Relaxed structures: Fm-3m ZrN(100) on Fm-3m TaC(100)

1 cell of ZrN(100) on 1 of TaC(100), with [01-1] along [011]; the film is strained by −2.7% and −2.7% in the plane and +1.0% along its normal. The learned potential PET-MAD placed the film on the substrate, for up to three pairs of terminations. DFT then relaxed up to 6 Å on each side of the interface, with the rest of the substrate held and the rest of the film rigid, and the same atoms of each slab alone.

The strained slab of Fm-3m ZrN(100) alone (6 N and 6 Zr atoms), relaxed in r2SCAN+rVV10:
12
Lattice="3.1504 0 0 0 3.1504 0 0 0 25.6" pbc="T T F"
N 0.002 0 6.949
Zr 1.577 1.576 7.134
N 1.578 1.576 9.336
Zr 0.002 0.001 9.354
N 0.002 0.002 11.643
Zr 1.577 1.577 11.643
Zr 0.002 0.002 13.957
N 1.577 1.577 13.957
N 0.004 0 16.286
Zr 1.577 1.575 16.252
Zr 0.003 0.002 18.461
N 1.581 1.578 18.689
